Relaxed structures from a DFT study of Rh on W's site in free-standing monolayer 2H-WS2

They can include metastable forms and reference structures, such as a clean host or a free molecule. Learned potentials proposed many of the starting structures, and made any amorphous part.

A slab (RhS72W35, charge +2, net moment 1 μB), relaxed in r2SCAN+rVV10:
108
Lattice="19.0199 0 0 -9.5099 16.4717 0 0 0 19" pbc="T T F"
S 6.308 12.784 7.948
S 4.715 15.542 7.948
S 7.803 15.486 7.876
S -0.005 1.833 8.033
S 3.163 1.825 8.006
S 6.339 1.834 7.984
S 9.507 1.834 7.973
S 12.678 1.835 7.965
S 15.864 1.828 7.965
S -1.581 4.602 7.977
S 1.588 4.585 7.985
S 4.758 4.572 7.984
S 7.926 4.575 7.976
S 11.094 4.577 7.972
S 14.265 4.578 7.97
S -3.171 7.323 7.978
S 0.001 7.327 7.98
S 3.172 7.318 7.98
S 6.342 7.316 7.973
S 9.511 7.319 7.972
S 12.679 7.32 7.972
S -4.753 10.063 7.978
S -1.586 10.065 7.979
S 1.581 10.061 7.976
S 4.75 10.055 7.97
S 7.929 10.061 7.965
S 11.098 10.064 7.97
S -6.314 12.801 7.976
S -3.164 12.808 7.98
S -0.005 12.809 7.976
S 3.152 12.8 7.964
S 9.516 12.824 7.965
S -7.925 15.551 8.034
S -4.744 15.553 7.985
S -1.586 15.559 7.98
S 1.574 15.557 7.97
W 6.347 0.005 9.549
W 9.51 0.005 9.539
W 12.671 0.004 9.529
W 7.928 2.748 9.543
W 11.096 2.746 9.535
W 14.27 2.742 9.529
W -1.579 2.782 9.537
W 0.003 5.503 9.549
W 3.178 5.493 9.549
W 6.344 5.491 9.543
W 9.512 5.491 9.538
W 12.68 5.49 9.536
W 15.843 5.492 9.541
W -1.586 8.237 9.544
W 1.587 8.237 9.544
W 4.76 8.232 9.539
W 7.927 8.235 9.535
W 11.095 8.235 9.536
W 14.261 8.233 9.54
W -3.169 10.979 9.544
W -0.001 10.98 9.542
W 3.167 10.977 9.535
W 6.339 10.971 9.529
W 9.51 10.986 9.528
W 12.679 10.974 9.541
W -7.89 13.712 9.537
W -4.742 13.722 9.549
W -1.583 13.727 9.544
W 1.581 13.725 9.535
W 4.739 13.716 9.519
W 7.884 13.712 9.499
W 6.308 16.442 9.498
Rh 0.117 0.067 9.638
W 4.759 2.747 9.555
W 1.586 2.779 9.569
W -6.309 16.455 9.569
S 7.922 15.554 11.015
S 3.177 1.833 11.124
S 6.35 1.835 11.114
S 9.516 1.834 11.105
S 12.684 1.831 11.095
S 15.858 1.807 11.077
S 0 1.879 11.122
S -1.589 4.595 11.113
S 1.591 4.605 11.124
S 4.764 4.581 11.114
S 7.931 4.579 11.106
S 11.096 4.575 11.101
S 14.262 4.568 11.101
S -3.175 7.322 11.106
S 0 7.332 11.112
S 3.176 7.327 11.109
S 6.346 7.323 11.105
S 9.511 7.321 11.101
S 12.676 7.318 11.103
S -4.756 10.06 11.106
S -1.584 10.066 11.108
S 1.587 10.067 11.105
S 4.757 10.065 11.099
S 7.929 10.068 11.095
S 11.088 10.066 11.1
S -6.324 12.797 11.112
S -3.16 12.805 11.112
S 0.003 12.811 11.105
S 3.165 12.808 11.097
S 6.324 12.804 11.085
S 9.495 12.829 11.077
S -7.882 15.531 11.122
S -4.725 15.546 11.124
S 4.742 15.545 11.085
S -1.576 15.558 11.109
S 1.585 15.558 11.099

A slab (RhS72W35, charge +2, net moment 1 μB), relaxed in r2SCAN+rVV10:
108
Lattice="19.0199 0 0 -9.5099 16.4717 0 0 0 19" pbc="T T F"
S 3.158 1.816 7.943
S 6.34 1.83 7.935
S 9.502 1.833 7.934
S 12.658 1.837 7.934
S 15.81 1.852 7.932
S -1.591 4.588 7.921
S 1.576 4.573 7.931
S 4.753 4.568 7.937
S 7.92 4.577 7.936
S 11.083 4.582 7.935
S 14.247 4.59 7.934
S -3.172 7.319 7.935
S 0.002 7.317 7.937
S 3.173 7.314 7.938
S 6.34 7.32 7.935
S 9.505 7.323 7.936
S 12.673 7.324 7.934
S -4.746 10.055 7.935
S -1.576 10.058 7.936
S 1.592 10.061 7.936
S 4.762 10.066 7.938
S 7.93 10.07 7.937
S 11.094 10.065 7.934
S -6.301 12.784 7.929
S -3.147 12.797 7.932
S 0.011 12.806 7.936
S 3.173 12.81 7.937
S 6.337 12.819 7.931
S 9.516 12.827 7.943
S -7.845 15.509 7.938
S -4.713 15.535 7.929
S -1.572 15.553 7.935
S 1.585 15.558 7.935
S 4.74 15.554 7.921
S -0.027 1.784 7.996
S 7.95 15.601 7.995
W 6.356 0 9.5
W 9.513 0.004 9.5
W 12.674 0.005 9.5
W 15.78 0.034 9.5
W 4.751 2.736 9.501
W 7.92 2.746 9.5
W 1.572 2.761 9.501
W 11.08 2.752 9.5
W 14.236 2.761 9.5
W 17.37 2.788 9.5
W -0.005 5.484 9.5
W 3.169 5.479 9.5
W 6.336 5.49 9.501
W 9.502 5.494 9.5
W 12.666 5.499 9.5
W 15.842 5.491 9.5
W -1.585 8.23 9.5
W 1.589 8.231 9.5
W 4.76 8.232 9.5
W 7.923 8.238 9.5
W 11.091 8.238 9.5
W 14.263 8.23 9.5
W -3.159 10.971 9.5
W 0.008 10.975 9.5
W 3.175 10.979 9.5
W 6.349 10.987 9.5
W 9.515 10.987 9.5
W 12.687 10.965 9.5
W -7.866 13.698 9.5
W -4.725 13.708 9.5
W -1.572 13.721 9.5
W 1.59 13.728 9.5
W 4.757 13.733 9.5
W 7.904 13.728 9.5
Rh -9.366 16.387 9.501
W -6.288 16.434 9.5
S -0.027 1.784 11.005
S 7.95 15.602 11.005
S 3.158 1.815 11.058
S 6.34 1.83 11.066
S 9.502 1.833 11.066
S 12.658 1.837 11.066
S 15.81 1.852 11.069
S -1.591 4.588 11.079
S 1.576 4.573 11.07
S 4.753 4.568 11.064
S 7.92 4.577 11.065
S 11.083 4.581 11.066
S 14.247 4.59 11.066
S -3.172 7.318 11.065
S 0.002 7.317 11.063
S 3.173 7.314 11.063
S 6.34 7.32 11.066
S 9.505 7.323 11.065
S 12.673 7.324 11.066
S -4.746 10.055 11.065
S -1.576 10.058 11.065
S 1.592 10.061 11.065
S 4.762 10.066 11.063
S 7.93 10.07 11.064
S 11.094 10.065 11.066
S -6.301 12.784 11.071
S -3.147 12.797 11.068
S 0.011 12.807 11.065
S 3.173 12.81 11.063
S 6.337 12.819 11.07
S 9.516 12.827 11.057
S -7.844 15.509 11.063
S -4.713 15.535 11.071
S -1.572 15.553 11.065
S 1.585 15.559 11.065
S 4.74 15.554 11.079

A slab (RhS72W35, net moment 1 μB), relaxed in r2SCAN+rVV10:
108
Lattice="19.0199 0 0 -9.5099 16.4717 0 0 0 19" pbc="T T F"
S 7.725 15.409 7.739
S 12.692 1.83 7.948
S 15.918 1.828 7.947
S 7.92 10.041 7.94
S 6.277 12.737 7.894
S 3.13 12.79 7.938
S 9.534 12.791 7.92
S 4.685 15.531 7.905
S 6.327 1.836 8.002
S 9.507 1.83 7.971
S -1.559 4.607 8
S 1.601 4.61 8.017
S 4.755 4.571 8.005
S 7.925 4.569 7.979
S 11.103 4.569 7.961
S 14.285 4.57 7.958
S -3.164 7.329 7.971
S 0.003 7.336 7.987
S 3.169 7.325 7.987
S 6.338 7.307 7.972
S 9.516 7.307 7.959
S 12.689 7.312 7.959
S 4.734 10.042 7.954
S -4.753 10.069 7.967
S -1.592 10.073 7.975
S 1.57 10.063 7.97
S 11.106 10.053 7.952
S -6.325 12.817 7.973
S -3.18 12.821 7.983
S -0.021 12.812 7.968
S -4.777 15.571 8.008
S -1.602 15.562 7.983
S 1.56 15.553 7.956
S 3.151 1.838 8.06
S 0.036 1.886 8.08
S -8.002 15.575 8.104
W 7.881 13.677 9.395
W 6.34 16.397 9.401
W 9.508 0 9.534
W 7.934 2.745 9.547
W 11.109 2.739 9.522
W 14.295 2.728 9.506
W -3.172 5.502 9.536
W 6.349 5.491 9.549
W 9.521 5.485 9.529
W 12.693 5.48 9.522
W -4.756 8.236 9.528
W -1.588 8.25 9.543
W 4.758 8.239 9.537
W 7.929 8.228 9.52
W 11.101 8.227 9.519
W 1.585 8.251 9.549
W -3.176 10.984 9.538
W -0.008 10.987 9.536
W 3.16 10.978 9.521
W 6.325 10.956 9.501
W 9.504 10.966 9.497
W 12.679 10.977 9.528
W -1.591 13.73 9.543
W 1.573 13.723 9.52
W 4.73 13.703 9.472
W 11.101 13.677 9.541
W 3.159 16.465 9.504
W 6.34 0.004 9.561
W -1.541 2.79 9.568
W 1.591 2.837 9.632
W 4.763 2.756 9.584
W 0.013 5.532 9.571
W 3.188 5.52 9.571
W -4.756 13.731 9.556
W -6.33 16.452 9.61
Rh 0.303 0.323 9.783
S 7.995 15.562 10.877
S 15.882 1.753 11.037
S 6.334 12.81 11.027
S 9.459 12.809 11.036
S 4.773 15.539 11.023
S 6.361 1.834 11.126
S 9.531 1.829 11.097
S 12.707 1.819 11.071
S 14.274 4.55 11.083
S -1.598 4.625 11.118
S 4.777 4.597 11.132
S 7.945 4.578 11.104
S 11.111 4.567 11.086
S -3.179 7.332 11.099
S 6.353 7.33 11.099
S 9.518 7.318 11.085
S 12.681 7.311 11.085
S -0.004 7.362 11.122
S 3.182 7.357 11.118
S -4.763 10.062 11.095
S -1.592 10.078 11.104
S 1.583 10.085 11.101
S 4.754 10.075 11.087
S 7.923 10.064 11.07
S 11.082 10.06 11.077
S -6.339 12.789 11.114
S -3.169 12.808 11.109
S 0 12.816 11.098
S 3.171 12.814 11.073
S -4.727 15.546 11.141
S -1.574 15.557 11.109
S 1.593 15.553 11.084
S 3.192 1.847 11.163
S 1.609 4.673 11.164
S -7.876 15.507 11.179
S 0.01 2.04 11.261

A slab (RhS72W35, net moment 3 μB), relaxed in r2SCAN+rVV10:
108
Lattice="19.0199 0 0 -9.5099 16.4717 0 0 0 19" pbc="T T F"
S 3.179 1.835 7.941
S 6.349 1.832 7.936
S 9.51 1.833 7.937
S 12.671 1.832 7.937
S 15.841 1.835 7.942
S -1.585 4.583 7.931
S 1.585 4.583 7.931
S 4.76 4.58 7.936
S 7.927 4.58 7.937
S 11.093 4.58 7.937
S 14.26 4.58 7.937
S -3.17 7.32 7.937
S 0 7.321 7.937
S 3.17 7.32 7.936
S 6.342 7.324 7.937
S 9.51 7.326 7.938
S 12.678 7.324 7.937
S -4.75 10.061 7.937
S -1.582 10.061 7.936
S 1.583 10.061 7.936
S 4.75 10.061 7.937
S 7.927 10.072 7.938
S 11.093 10.072 7.938
S -6.316 12.799 7.932
S -3.156 12.802 7.935
S 0 12.805 7.936
S 3.157 12.802 7.936
S 6.316 12.799 7.933
S 9.51 12.832 7.949
S -7.857 15.548 7.943
S -4.716 15.542 7.925
S 4.716 15.542 7.926
S 7.857 15.548 7.944
S -1.575 15.553 7.935
S 1.576 15.553 7.935
S 0 1.823 7.962
W 3.246 0.003 9.499
W 9.51 0.001 9.5
W 15.775 0.003 9.5
W 4.765 2.75 9.499
W 7.929 2.749 9.5
W 11.091 2.749 9.5
W 14.255 2.75 9.5
W 1.603 2.767 9.499
W 17.417 2.768 9.499
W -3.17 5.493 9.5
W 0 5.492 9.499
W 3.171 5.493 9.499
W 6.343 5.496 9.5
W 9.51 5.495 9.5
W 12.677 5.496 9.5
W -4.754 8.234 9.5
W -1.585 8.234 9.5
W 1.585 8.234 9.5
W 4.755 8.234 9.5
W 7.925 8.241 9.5
W 11.095 8.241 9.5
W -6.334 10.976 9.5
W -3.164 10.975 9.5
W 0 10.976 9.5
W 3.164 10.975 9.5
W 6.334 10.976 9.5
W 9.51 10.99 9.5
W -7.874 13.727 9.5
W -4.735 13.717 9.5
W -1.578 13.723 9.5
W 1.578 13.723 9.5
W 4.735 13.717 9.5
W 7.874 13.727 9.5
Rh 9.51 16.139 9.5
W -3.153 16.469 9.5
W 3.153 16.469 9.5
S 0 1.822 11.035
S 3.179 1.836 11.057
S 6.349 1.832 11.063
S 9.51 1.833 11.063
S 12.671 1.832 11.064
S 15.842 1.836 11.058
S -1.584 4.583 11.068
S 1.585 4.582 11.067
S 4.76 4.58 11.062
S 7.927 4.58 11.063
S 11.093 4.58 11.063
S 14.26 4.58 11.063
S -3.17 7.32 11.063
S 0 7.321 11.063
S 3.17 7.319 11.063
S 6.342 7.324 11.063
S 9.51 7.326 11.062
S 12.678 7.324 11.063
S -4.75 10.061 11.063
S -1.582 10.061 11.065
S 1.583 10.061 11.065
S 4.75 10.061 11.063
S 7.927 10.072 11.063
S 11.093 10.072 11.063
S -6.316 12.799 11.068
S -3.157 12.802 11.065
S 0 12.805 11.065
S 3.157 12.802 11.065
S 6.316 12.799 11.068
S 9.51 12.832 11.051
S -7.856 15.548 11.056
S -4.716 15.542 11.074
S 4.716 15.542 11.075
S 7.857 15.547 11.057
S -1.575 15.553 11.065
S 1.575 15.553 11.065

A slab (RhS72W35, net moment 1 μB), relaxed in r2SCAN+rVV10:
108
Lattice="19.0199 0 0 -9.5099 16.4717 0 0 0 19" pbc="T T F"
S 6.336 1.829 7.939
S 9.506 1.829 7.937
S 12.672 1.83 7.936
S 15.845 1.835 7.943
S -0.02 1.906 7.935
S -1.59 4.613 7.929
S 1.587 4.604 7.934
S 4.752 4.572 7.939
S 7.922 4.573 7.938
S 11.091 4.574 7.937
S 14.258 4.579 7.937
S -3.173 7.328 7.937
S 0 7.335 7.937
S 3.172 7.328 7.938
S 6.338 7.318 7.937
S 9.508 7.317 7.937
S 12.678 7.319 7.937
S -4.75 10.059 7.936
S -1.582 10.067 7.937
S 1.586 10.069 7.936
S 4.754 10.065 7.936
S 7.921 10.059 7.936
S 11.096 10.058 7.937
S -6.312 12.789 7.928
S -3.157 12.803 7.937
S 0.003 12.809 7.936
S 3.166 12.808 7.936
S 6.33 12.806 7.929
S 9.511 12.801 7.939
S -7.876 15.508 7.941
S -4.728 15.542 7.933
S 4.739 15.548 7.926
S -1.578 15.553 7.938
S 1.582 15.555 7.936
S 3.157 1.821 7.952
S 7.943 15.57 7.981
W 9.511 -0.001 9.501
Rh 0.319 0.192 9.506
W 4.751 2.743 9.502
W 7.922 2.743 9.501
W 11.09 2.744 9.5
W 14.255 2.747 9.499
W -1.621 2.806 9.501
W 1.563 2.792 9.503
W -3.177 5.502 9.501
W 0 5.512 9.502
W 3.174 5.5 9.502
W 6.337 5.488 9.501
W 9.507 5.488 9.5
W 12.676 5.491 9.5
W -1.586 8.242 9.501
W 1.587 8.243 9.501
W 4.756 8.238 9.5
W 7.922 8.231 9.5
W 11.094 8.231 9.5
W 14.263 8.234 9.501
W -6.332 10.969 9.501
W -3.165 10.976 9.502
W 0.002 10.982 9.501
W 3.17 10.98 9.5
W 6.336 10.978 9.499
W 9.508 10.97 9.499
W -4.737 13.715 9.502
W -1.578 13.723 9.501
W 1.584 13.725 9.5
W 4.75 13.724 9.498
W 7.913 13.7 9.495
W 11.124 13.661 9.5
W -6.308 16.427 9.502
W -3.16 16.468 9.502
W 3.164 16.469 9.499
W 6.301 16.466 9.497
S 7.95 15.576 11.005
S 3.158 1.822 11.053
S 6.337 1.829 11.064
S 9.507 1.829 11.064
S 12.673 1.829 11.063
S 15.844 1.833 11.055
S -0.02 1.909 11.072
S -1.591 4.613 11.073
S 1.587 4.605 11.07
S 4.753 4.573 11.064
S 7.922 4.573 11.063
S 11.091 4.574 11.063
S 14.258 4.578 11.063
S -3.173 7.328 11.065
S 0 7.336 11.066
S 3.172 7.329 11.065
S 6.339 7.318 11.064
S 9.507 7.317 11.063
S 12.677 7.318 11.064
S -4.75 10.059 11.066
S -1.582 10.067 11.066
S 1.587 10.07 11.065
S 4.755 10.067 11.064
S 7.921 10.06 11.063
S 11.095 10.058 11.063
S -6.313 12.788 11.074
S -3.157 12.803 11.066
S 0.004 12.81 11.066
S 3.168 12.809 11.063
S 6.332 12.808 11.066
S 9.509 12.802 11.057
S -7.874 15.507 11.063
S -4.728 15.542 11.071
S 4.741 15.548 11.069
S -1.577 15.553 11.065
S 1.584 15.555 11.064

A slab (RhS72W35, charge +1), relaxed in r2SCAN+rVV10:
108
Lattice="19.0199 0 0 -9.5099 16.4717 0 0 0 19" pbc="T T F"
S 7.673 15.413 7.752
S 6.275 12.746 7.942
S 4.662 15.531 7.941
S 6.336 1.836 8.039
S 9.504 1.834 8.008
S 12.678 1.835 7.981
S 15.892 1.833 7.967
S -1.564 4.595 8.025
S 1.596 4.573 8.049
S 4.758 4.568 8.039
S 7.926 4.575 8.015
S 11.097 4.578 7.997
S 14.275 4.578 7.991
S -3.165 7.323 8.008
S 0.004 7.319 8.023
S 3.169 7.311 8.022
S 6.341 7.313 8.008
S 9.514 7.321 7.997
S 12.683 7.323 7.996
S 4.736 10.042 7.993
S -4.75 10.069 8.008
S -1.589 10.063 8.013
S 1.571 10.053 8.008
S 7.93 10.062 7.981
S 11.103 10.074 7.991
S -6.313 12.82 8.026
S -3.169 12.815 8.023
S -0.018 12.805 8.008
S 3.125 12.785 7.975
S 9.533 12.847 7.97
S -1.594 15.56 8.023
S 1.554 15.552 7.993
S 0.01 1.806 8.129
S 3.165 1.827 8.091
S -7.939 15.578 8.132
S -4.751 15.566 8.05
W 7.859 13.73 9.437
W 6.309 16.411 9.431
W 12.657 -0.001 9.541
W 14.281 2.733 9.537
W 6.328 10.962 9.541
W 9.508 11 9.538
W 4.719 13.705 9.512
W 6.354 0.006 9.604
W 9.509 0.003 9.574
W 11.102 2.747 9.558
W -1.559 2.774 9.586
W 4.769 2.753 9.62
W 7.935 2.751 9.586
W 0.01 5.505 9.6
W 3.183 5.499 9.603
W 6.35 5.496 9.585
W 9.518 5.495 9.566
W 12.687 5.489 9.557
W 15.847 5.492 9.57
W -1.586 8.236 9.579
W 1.585 8.236 9.584
W 4.758 8.233 9.573
W 7.93 8.241 9.558
W 11.097 8.242 9.558
W 14.263 8.235 9.566
W -3.17 10.979 9.58
W -0.005 10.978 9.575
W 3.159 10.973 9.559
W 12.68 10.977 9.571
W -7.887 13.734 9.588
W -4.737 13.727 9.601
W -1.584 13.726 9.585
W 1.573 13.72 9.56
W 1.593 2.787 9.656
W -6.298 16.457 9.658
Rh 0.271 0.155 9.825
S 7.93 15.56 10.955
S 9.53 1.835 11.137
S 12.698 1.826 11.108
S 15.865 1.761 11.067
S 7.945 4.587 11.143
S 11.106 4.576 11.123
S 14.266 4.554 11.117
S -3.179 7.321 11.135
S 6.355 7.335 11.136
S 9.516 7.33 11.123
S 12.676 7.318 11.124
S -4.759 10.057 11.136
S -1.587 10.064 11.143
S 1.585 10.071 11.138
S 4.755 10.071 11.124
S 7.931 10.083 11.108
S 11.077 10.077 11.118
S 0.005 12.808 11.139
S 3.167 12.809 11.113
S 6.327 12.816 11.062
S 9.459 12.857 11.071
S 4.754 15.543 11.061
S 1.589 15.553 11.124
S 3.2 1.848 11.204
S 6.369 1.839 11.168
S 0.004 1.946 11.246
S -1.597 4.598 11.15
S 1.601 4.63 11.188
S 4.777 4.596 11.167
S -0.003 7.338 11.154
S 3.18 7.339 11.152
S -6.326 12.788 11.151
S -3.156 12.799 11.155
S -7.821 15.502 11.248
S -4.699 15.542 11.19
S -1.564 15.555 11.152

A slab (RhS72W35, charge +1, net moment 2 μB), relaxed in r2SCAN+rVV10:
108
Lattice="19.0199 0 0 -9.5099 16.4717 0 0 0 19" pbc="T T F"
S 6.34 1.829 7.937
S 9.502 1.833 7.93
S 12.659 1.836 7.921
S 15.822 1.849 7.911
S -1.588 4.59 7.918
S 1.581 4.566 7.931
S 4.754 4.566 7.935
S 7.921 4.577 7.931
S 11.086 4.582 7.926
S 14.252 4.588 7.923
S -3.171 7.32 7.928
S 0.002 7.316 7.931
S 3.171 7.312 7.931
S 6.341 7.32 7.928
S 9.508 7.326 7.927
S 12.675 7.327 7.927
S -4.746 10.059 7.931
S -1.579 10.058 7.931
S 1.587 10.058 7.928
S 4.755 10.061 7.926
S 7.932 10.074 7.925
S 11.096 10.073 7.928
S -6.302 12.793 7.938
S -3.15 12.8 7.934
S 0.004 12.804 7.93
S 3.161 12.804 7.922
S 6.325 12.807 7.913
S 9.52 12.845 7.937
S -4.714 15.54 7.94
S 4.714 15.548 7.901
S 7.849 15.549 7.886
S -1.574 15.552 7.935
S 1.576 15.555 7.925
S -0.028 1.804 7.971
S 3.163 1.811 7.956
S -7.846 15.522 7.959
W 6.362 0 9.504
W 9.513 0.002 9.495
W 12.666 0.002 9.486
W 15.788 0.014 9.454
W 4.757 2.739 9.504
W 7.923 2.748 9.497
W 1.568 2.753 9.504
W 11.085 2.751 9.49
W 14.244 2.755 9.482
W 17.386 2.777 9.486
W -0.002 5.486 9.494
W 3.17 5.482 9.496
W 6.339 5.492 9.495
W 9.506 5.496 9.492
W 12.671 5.498 9.49
W 15.844 5.492 9.49
W -1.584 8.229 9.494
W 1.588 8.23 9.493
W 4.758 8.233 9.491
W 7.925 8.242 9.49
W 11.092 8.243 9.491
W 14.265 8.231 9.493
W -6.331 10.967 9.497
W -3.159 10.971 9.498
W 0.006 10.974 9.494
W 3.171 10.976 9.489
W 6.341 10.983 9.485
W 9.514 10.997 9.489
W -7.868 13.718 9.505
W -4.721 13.711 9.506
W -1.572 13.72 9.499
W 1.585 13.724 9.491
W 4.745 13.726 9.479
W 7.892 13.744 9.472
W -6.284 16.433 9.522
Rh -9.236 16.443 9.576
S -0.022 1.819 11.033
S 15.823 1.831 11.038
S 7.928 10.077 11.05
S 6.331 12.817 11.043
S 9.501 12.842 11.041
S 4.742 15.554 11.048
S 7.938 15.592 10.969
S 3.167 1.825 11.065
S 6.347 1.832 11.067
S 9.509 1.834 11.059
S 12.667 1.834 11.051
S -1.592 4.585 11.064
S 1.581 4.577 11.064
S 4.756 4.574 11.061
S 7.924 4.581 11.058
S 11.088 4.581 11.055
S 14.252 4.581 11.052
S -3.172 7.317 11.057
S 0.002 7.316 11.057
S 3.173 7.317 11.056
S 6.342 7.325 11.056
S 9.507 7.327 11.054
S 12.674 7.324 11.056
S -4.746 10.054 11.06
S -1.576 10.056 11.059
S 1.591 10.06 11.057
S 4.759 10.066 11.051
S 11.09 10.071 11.057
S -6.303 12.783 11.069
S -3.144 12.794 11.069
S 0.012 12.803 11.059
S 3.171 12.808 11.051
S -7.809 15.494 11.114
S -4.698 15.536 11.081
S -1.565 15.552 11.064
S 1.586 15.555 11.056

A slab (RhS72W35, charge +2, net moment 1 μB), relaxed in HSE06:
108
Lattice="18.9535 0 0 -9.4768 16.4142 0 0 0 19" pbc="T T F"
S 7.77 15.429 7.877
S -0.005 1.821 8.044
S 3.15 1.819 8.014
S 6.316 1.827 7.991
S 9.474 1.827 7.98
S 12.634 1.829 7.973
S 15.809 1.823 7.972
S -1.575 4.586 7.985
S 1.582 4.569 7.993
S 4.74 4.556 7.991
S 7.898 4.56 7.983
S 11.056 4.561 7.978
S 14.216 4.562 7.977
S -3.159 7.299 7.985
S 0.001 7.301 7.987
S 3.16 7.293 7.987
S 6.32 7.291 7.981
S 9.478 7.294 7.978
S 12.636 7.295 7.98
S -4.736 10.029 7.985
S -1.58 10.03 7.986
S 1.575 10.027 7.982
S 4.733 10.021 7.977
S 7.901 10.027 7.973
S 11.059 10.03 7.977
S 6.285 12.739 7.955
S -6.292 12.757 7.985
S -3.153 12.764 7.987
S -0.005 12.765 7.982
S 3.14 12.756 7.971
S 9.483 12.78 7.972
S -7.902 15.499 8.044
S -4.729 15.499 7.993
S -1.581 15.504 7.987
S 1.568 15.502 7.977
S 4.698 15.487 7.955
W 9.476 0.004 9.542
W 12.628 0.003 9.531
W 7.9 2.738 9.545
W 11.057 2.737 9.537
W 14.221 2.733 9.531
W -1.57 2.77 9.54
W 6.321 5.472 9.545
W 9.479 5.472 9.54
W 12.636 5.471 9.539
W 15.789 5.474 9.544
W -1.58 8.209 9.547
W 1.581 8.208 9.547
W 4.742 8.204 9.542
W 7.899 8.207 9.537
W 11.056 8.208 9.539
W 14.212 8.205 9.543
W -3.158 10.941 9.547
W -0.001 10.942 9.544
W 3.156 10.939 9.538
W 6.316 10.934 9.531
W 9.477 10.949 9.531
W 12.635 10.937 9.544
W -7.863 13.669 9.541
W -1.577 13.679 9.547
W 1.575 13.678 9.538
W 4.722 13.669 9.522
W 7.856 13.667 9.501
W 6.287 16.383 9.5
W 6.324 0.004 9.552
Rh 0.116 0.067 9.645
W 4.741 2.737 9.557
W 1.578 2.767 9.572
W 0.003 5.485 9.552
W 3.166 5.474 9.552
W -4.725 13.674 9.552
W -6.291 16.397 9.573
S 7.898 15.502 11.012
S 3.166 1.828 11.123
S 6.327 1.828 11.112
S 9.482 1.827 11.102
S 12.64 1.825 11.093
S 15.803 1.8 11.075
S 0 1.869 11.12
S -1.583 4.579 11.111
S 1.585 4.59 11.123
S 4.747 4.565 11.112
S 7.903 4.563 11.104
S 11.058 4.559 11.098
S 14.212 4.553 11.098
S -3.163 7.297 11.104
S 0 7.307 11.11
S 3.165 7.302 11.107
S 6.324 7.298 11.102
S 9.478 7.296 11.098
S 12.632 7.293 11.101
S -4.739 10.026 11.104
S -1.578 10.031 11.106
S 1.581 10.033 11.103
S 4.74 10.03 11.097
S 7.901 10.034 11.093
S 11.049 10.032 11.098
S -6.302 12.753 11.111
S -3.148 12.761 11.11
S 0.003 12.767 11.103
S 3.154 12.764 11.095
S 6.302 12.761 11.083
S 9.461 12.786 11.075
S -7.858 15.479 11.12
S -4.709 15.492 11.123
S -1.571 15.504 11.107
S 1.58 15.504 11.097
S 4.726 15.491 11.083

A slab (RhS72W35, charge +2, net moment 1 μB), relaxed in HSE06:
108
Lattice="18.9535 0 0 -9.4768 16.4142 0 0 0 19" pbc="T T F"
S 3.146 1.809 7.948
S 6.316 1.824 7.939
S 9.468 1.828 7.938
S 12.612 1.832 7.938
S 15.752 1.848 7.937
S -1.587 4.573 7.926
S 1.569 4.556 7.935
S 4.735 4.553 7.941
S 7.89 4.562 7.94
S 11.043 4.567 7.939
S 14.196 4.576 7.939
S -3.161 7.295 7.939
S 0.002 7.292 7.942
S 3.161 7.289 7.942
S 6.317 7.296 7.939
S 9.471 7.3 7.94
S 12.628 7.301 7.939
S -4.729 10.02 7.939
S -1.57 10.023 7.94
S 1.587 10.027 7.94
S 4.745 10.032 7.942
S 7.901 10.037 7.941
S 11.055 10.032 7.939
S -6.277 12.739 7.934
S -3.134 12.752 7.936
S 0.011 12.762 7.939
S 3.162 12.767 7.942
S 6.315 12.777 7.935
S 9.483 12.785 7.948
S -7.814 15.454 7.942
S -4.694 15.48 7.934
S -1.566 15.499 7.939
S 1.579 15.505 7.939
S 4.722 15.502 7.925
S -0.03 1.768 8.005
S 7.931 15.556 8.004
W 6.335 0 9.5
W 9.48 0.004 9.5
W 12.629 0.006 9.5
W 15.725 0.034 9.5
W 1.562 2.75 9.5
W 4.733 2.727 9.5
W 7.89 2.738 9.5
W 11.04 2.743 9.5
W 14.184 2.753 9.5
W 17.309 2.778 9.5
W -0.006 5.465 9.5
W 3.155 5.46 9.5
W 6.313 5.472 9.5
W 9.468 5.476 9.5
W 12.621 5.481 9.5
W 15.786 5.474 9.5
W -1.579 8.202 9.5
W 1.583 8.203 9.5
W 4.742 8.205 9.5
W 7.894 8.211 9.5
W 11.051 8.212 9.5
W 14.213 8.202 9.5
W -6.309 10.928 9.5
W -3.147 10.933 9.5
W 0.009 10.938 9.5
W 3.164 10.941 9.5
W 6.325 10.951 9.5
W 9.482 10.952 9.5
W -7.836 13.654 9.5
W -4.706 13.66 9.5
W -1.565 13.673 9.5
W 1.584 13.681 9.5
W 4.741 13.686 9.5
W 7.876 13.686 9.5
Rh -9.326 16.327 9.5
W -6.266 16.373 9.5
S -0.03 1.768 10.996
S 7.931 15.556 10.996
S 3.146 1.809 11.052
S 6.317 1.824 11.061
S 9.468 1.828 11.061
S 12.612 1.832 11.061
S 15.752 1.848 11.063
S -1.587 4.573 11.075
S 1.569 4.556 11.065
S 4.735 4.553 11.059
S 7.891 4.562 11.06
S 11.043 4.567 11.06
S 14.196 4.576 11.061
S -3.162 7.295 11.06
S 0.001 7.292 11.058
S 3.161 7.289 11.058
S 6.317 7.296 11.061
S 9.471 7.299 11.06
S 12.628 7.301 11.061
S -4.729 10.02 11.06
S -1.57 10.023 11.06
S 1.587 10.027 11.06
S 4.745 10.032 11.058
S 7.901 10.037 11.059
S 11.056 10.032 11.061
S -6.277 12.739 11.066
S -3.134 12.752 11.063
S 0.011 12.762 11.06
S 3.162 12.767 11.058
S 6.315 12.777 11.065
S 9.483 12.785 11.052
S -7.814 15.454 11.058
S -4.694 15.48 11.066
S -1.566 15.499 11.06
S 1.579 15.505 11.06
S 4.722 15.502 11.075
